Relaxed structures from a DFT study of a free-standing 0.62 nm diameter [2-1-10] nanowire of Ru (P63/mmc); 6 atoms per repeat

They can include metastable forms, forms that only their symmetry keeps from distorting, and reference structures, such as a clean host or a free molecule. Many lattices were held, and may come from another functional.

A wire (6 Ru atoms), relaxed in PBEsol:
6
Lattice="2.7087 0 0 0 16.1 0 0 -8.05 13.943" pbc="T F F"
Ru 1.354 4.83 4.934
Ru 0 2.751 4.957
Ru 1.354 3.397 6.971
Ru 0 5.591 6.972
Ru 0 2.751 8.986
Ru 1.354 4.83 9.009

A wire (6 Ru atoms), relaxed in r2SCAN:
6
Lattice="2.7087 0 0 0 16.1 0 0 -8.05 13.943" pbc="T F F"
Ru 0 2.742 4.948
Ru 1.354 4.833 4.918
Ru 1.354 3.396 6.972
Ru 0 5.606 6.972
Ru 0 2.741 8.995
Ru 1.354 4.832 9.025

A wire (6 Ru atoms, net moment 2.4 μB), relaxed in r2SCAN:
6
Lattice="2.7087 0 0 0 16.1 0 0 -8.05 13.943" pbc="T F F"
Ru 0 2.746 4.932
Ru 1.354 4.84 4.9
Ru 1.354 3.384 6.971
Ru 0 5.595 6.972
Ru 0 2.746 9.011
Ru 1.354 4.839 9.043
